Relaxed structures: P21212 Pd7Se4(010) on P21/m ZrS3(001)

1 cell of Pd7Se4(010) on 2 of ZrS3(001), with [001] along [100]; the film is strained by +4.1% and −3.2% in the plane and +0.6% along its normal. The learned potential PET-MAD placed the film on the substrate, for up to three pairs of terminations. DFT then relaxed up to 6 Å on each side of the interface, with the rest of the substrate held and the rest of the film rigid, and the same atoms of each slab alone.

The interface (21 Pd, 36 S, 12 Se and 12 Zr atoms), relaxed in r2SCAN+rVV10:
81
Lattice="0 5.1429 0 -7.2734 0 0 0 0 53.76" pbc="T T F"
S -6.37 1.978 6.796
S -2.734 1.978 6.796
S -6.364 5.057 6.789
S -2.727 5.057 6.789
Zr -4.548 0.947 8.365
Zr -0.911 0.947 8.365
S -4.546 3.519 9.277
S -0.909 3.519 9.277
S -6.365 0.942 10.229
S -2.728 0.942 10.229
Zr -6.364 3.515 11.14
Zr -2.728 3.515 11.14
S -4.546 2.474 12.7
S -0.909 2.474 12.7
S -4.546 4.537 12.72
S -0.909 4.537 12.72
S -6.364 1.086 15.74
S -2.728 1.086 15.74
S -6.364 3.149 15.76
S -2.728 3.149 15.76
Zr -4.546 2.108 17.32
Zr -0.909 2.108 17.32
S -4.546 4.681 18.217
S -0.909 4.681 18.217
S -6.364 2.108 19.189
S -2.728 2.108 19.189
Zr -6.364 4.681 20.086
Zr -2.728 4.681 20.086
S -4.546 3.64 21.646
S -0.909 3.64 21.646
S -4.546 0.56 21.666
S -0.909 0.56 21.666
S -6.364 2.251 24.686
S -2.728 2.251 24.686
S -6.364 4.315 24.706
S -2.728 4.315 24.706
Zr -4.546 3.274 26.266
Zr -0.909 3.274 26.266
S -4.549 0.699 27.154
S -0.895 0.696 27.161
S -6.362 3.265 28.145
S -2.725 3.276 28.138
Zr -6.347 0.678 29.037
Zr -2.729 0.706 29.017
S -4.564 1.797 30.529
S -0.918 1.749 30.558
S -0.919 4.794 30.656
S -4.49 4.863 30.671
Pd -1.421 3.167 32.351
Pd -3.959 4.538 33.008
Se -2.586 1.409 33.63
Se -6.139 0.429 33.877
Pd -6.152 3.069 33.933
Pd -1.231 4.742 34.546
Pd -3.468 3.043 35.158
Se -0.313 2.956 36.034
Pd -5.638 1.359 36.135
Pd -1.983 1.279 36.593
Se -3.877 4.876 36.662
Pd -7.183 4.742 37.569
Pd -4.88 3.155 38.07
Se -6.279 1.371 38.946
Se -2.636 2.261 38.933
Pd -2.648 4.838 38.925
Pd -0.397 3.189 39.779
Pd -5.36 4.727 40.301
Se -1.381 4.902 41.21
Pd -3.297 1.306 41.262
Pd -6.906 1.376 41.76
Se -5.016 2.935 41.838
Pd -1.728 3.069 42.723
Pd -4.035 4.683 43.234
Se -6.302 0.398 44.08
Se -2.627 1.334 44.138
Pd -6.296 2.984 44.07
Pd -1.227 4.59 44.945
Pd -3.585 3.176 45.451
Pd -5.594 1.349 46.251
Se -0.19 2.923 46.415
Pd -2.01 1.339 46.675
Se -3.889 4.977 47.024

The strained slab of P21212 Pd7Se4(010) alone (21 Pd and 12 Se atoms), relaxed in r2SCAN+rVV10:
33
Lattice="0 5.1429 0 -7.2734 0 0 0 0 28" pbc="T T F"
Pd -1.435 3.244 6.801
Pd -3.884 4.558 7.237
Se -2.459 1.314 7.646
Se -5.994 0.47 7.851
Pd -6.087 3.106 8.124
Pd -1.04 4.845 8.828
Pd -3.348 2.926 9.238
Pd -5.559 1.282 10.229
Se -0.243 2.904 10.218
Pd -1.945 1.263 10.799
Se -3.797 4.784 10.768
Pd -7.132 4.709 11.73
Pd -4.837 3.11 12.221
Se -6.235 1.326 13.096
Se -2.592 2.216 13.084
Pd -2.605 4.793 13.075
Pd -0.353 3.144 13.929
Pd -5.317 4.682 14.451
Pd -3.253 1.261 15.413
Se -1.338 4.857 15.361
Pd -6.863 1.331 15.91
Se -4.972 2.89 15.989
Pd -1.685 3.024 16.874
Pd -3.991 4.638 17.385
Se -6.259 0.353 18.23
Pd -6.253 2.939 18.221
Se -2.584 1.289 18.288
Pd -1.184 4.545 19.095
Pd -3.542 3.131 19.602
Pd -5.551 1.304 20.401
Se -0.146 2.877 20.566
Pd -1.967 1.294 20.825
Se -3.846 4.931 21.174

The interface (21 Pd, 36 S, 12 Se and 12 Zr atoms), relaxed in r2SCAN+rVV10:
81
Lattice="0 5.1429 0 -7.2734 0 0 0 0 53.76" pbc="T T F"
S -6.37 1.978 6.716
S -2.734 1.978 6.716
S -6.364 5.057 6.709
S -2.727 5.057 6.709
Zr -4.548 0.947 8.285
Zr -0.911 0.947 8.285
S -4.546 3.519 9.197
S -0.909 3.519 9.197
S -6.365 0.942 10.149
S -2.728 0.942 10.149
Zr -6.364 3.515 11.06
Zr -2.728 3.515 11.06
S -4.546 2.474 12.62
S -0.909 2.474 12.62
S -4.546 4.537 12.64
S -0.909 4.537 12.64
S -6.364 1.086 15.66
S -2.728 1.086 15.66
S -6.364 3.149 15.68
S -2.728 3.149 15.68
Zr -4.546 2.108 17.24
Zr -0.909 2.108 17.24
S -4.546 4.681 18.137
S -0.909 4.681 18.137
S -6.364 2.108 19.11
S -2.728 2.108 19.11
Zr -6.364 4.681 20.007
Zr -2.728 4.681 20.007
S -4.546 0.56 21.586
S -0.909 0.56 21.586
S -4.546 3.64 21.567
S -0.909 3.64 21.567
S -6.364 2.251 24.606
S -2.728 2.251 24.606
S -6.364 4.315 24.626
S -2.728 4.315 24.626
Zr -4.546 3.274 26.186
Zr -0.909 3.274 26.186
S -4.55 0.712 27.079
S -0.899 0.716 27.079
S -6.364 3.267 28.066
S -2.726 3.274 28.057
Zr -2.723 0.72 28.941
Zr -6.364 0.703 28.965
S -4.52 4.719 30.374
S -0.939 4.697 30.36
S -4.534 1.636 30.664
S -0.89 1.589 30.743
Se -6.442 3.551 32.861
Pd -4.564 1.967 33.03
Pd -0.959 1.982 33.294
Se -2.762 0.308 33.369
Pd -6.134 0.191 34.377
Pd -3.799 3.833 34.845
Pd -1.56 0.334 35.638
Se -1.562 2.871 35.6
Se -5.185 2.001 35.666
Pd -6.599 3.773 36.531
Pd -4.304 0.224 37.038
Se -0.325 0.357 37.93
Pd -2.241 1.904 37.982
Pd -5.85 1.974 38.48
Se -3.959 3.533 38.558
Pd -0.701 3.679 39.448
Pd -3.007 0.151 39.969
Se -5.248 1.043 40.835
Se -1.609 1.938 40.843
Pd -5.245 3.614 40.821
Pd -0.22 0.118 41.684
Pd -2.528 3.714 42.178
Pd -4.594 1.975 43.061
Se -6.456 3.608 43.135
Se -2.901 0.352 43.715
Pd -0.948 1.962 43.665
Pd -6.038 0.321 44.675
Pd -3.715 3.539 45.036
Pd -1.525 0.148 45.848
Se -1.4 2.766 46.01
Se -5.133 1.945 46.266
Pd -6.585 3.814 46.678
Pd -4.188 5.096 47.09

The strained slab of P21212 Pd7Se4(010) alone (21 Pd and 12 Se atoms), relaxed in r2SCAN+rVV10:
33
Lattice="0 5.1429 0 -7.2734 0 0 0 0 28" pbc="T T F"
Se -6.391 3.468 6.823
Pd -4.512 1.948 7.158
Se -2.693 0.355 7.429
Pd -0.85 1.97 7.583
Pd -6.093 0.154 8.376
Pd -3.782 3.841 8.883
Se -5.181 1.984 9.73
Pd -1.575 0.335 9.772
Se -1.571 2.91 9.756
Pd -6.576 3.783 10.596
Pd -4.288 0.223 11.103
Se -0.294 0.37 12.016
Pd -2.209 1.917 12.068
Pd -5.819 1.988 12.565
Se -3.928 3.546 12.643
Pd -0.669 3.693 13.533
Pd -2.976 0.164 14.054
Se -5.217 1.056 14.92
Se -1.578 1.951 14.928
Pd -5.213 3.627 14.907
Pd -0.189 0.131 15.77
Pd -2.497 3.727 16.264
Pd -4.563 1.988 17.146
Se -6.425 3.622 17.22
Se -2.869 0.365 17.801
Pd -0.917 1.976 17.75
Pd -6.006 0.334 18.761
Pd -3.684 3.552 19.122
Pd -1.493 0.162 19.934
Se -1.368 2.78 20.095
Se -5.101 1.958 20.351
Pd -6.554 3.828 20.763
Pd -4.157 5.109 21.175
